Relaxed surfaces of AgBHg2Se4 (I-42m)

Miller indices refer to the conventional cell with roughly a = 5.7 Å, c = 11.8 Å. A slab's termination, or an adsorbate's site, needn't be the most stable one. Unless it was free, the lattice is the bulk crystal's, which may come from another functional.

A (001) slab (3 Ag, 3 B, 6 Hg and 12 Se atoms), relaxed in r2SCAN+rVV10:
24
Lattice="5.9159 0 0 0 5.9159 0 0 0 30.6894" pbc="T T F"
Hg 0 2.958 8.339
Se 3.911 1.572 8.648
Se 2.005 4.344 8.648
Ag 0 0 9.754
B 2.958 2.958 9.901
Se 1.675 1.775 11.036
Se 4.241 4.141 11.036
Hg 2.958 0 12.509
Hg 0 2.958 12.745
Se 4.654 1.2 14.221
Se 1.262 4.716 14.221
B 0 0 15.345
Ag 2.958 2.958 15.345
Se 1.262 1.2 16.469
Se 4.654 4.716 16.469
Hg 0 2.958 17.944
Hg 2.958 0 18.181
Se 4.241 1.775 19.653
Se 1.675 4.141 19.653
B 2.958 2.958 20.788
Ag 0 0 20.936
Se 2.005 1.572 22.042
Se 3.911 4.344 22.042
Hg 0 2.958 22.35

A (001) slab (3 Ag, 3 B, 6 Hg and 12 Se atoms), relaxed in r2SCAN+rVV10 with the first 8 atoms held:
24
Lattice="5.9159 0 0 0 5.9159 0 0 0 29.0958" pbc="T T F"
Hg 2.958 0 12.63
Hg 0 2.958 12.63
Se 4.19 1.726 14.223
Se 1.726 4.19 14.223
Ag 0 0 15.345
B 2.958 2.958 15.345
Se 1.726 1.726 16.466
Se 4.19 4.19 16.466
Hg 2.958 0 6.983
Hg 0 2.958 6.983
Se 4.716 1.2 8.746
Se 1.2 4.716 8.746
Ag 2.958 2.958 9.752
B 0 0 9.927
Se 1.241 1.241 11.016
Se 4.675 4.675 11.016
Hg 2.958 0 18.102
Hg 0 2.958 18.102
Se 4.664 1.252 19.676
Se 1.252 4.664 19.676
B 0 0 20.831
Ag 2.958 2.958 20.928
Se 1.198 1.198 21.919
Se 4.717 4.717 21.919
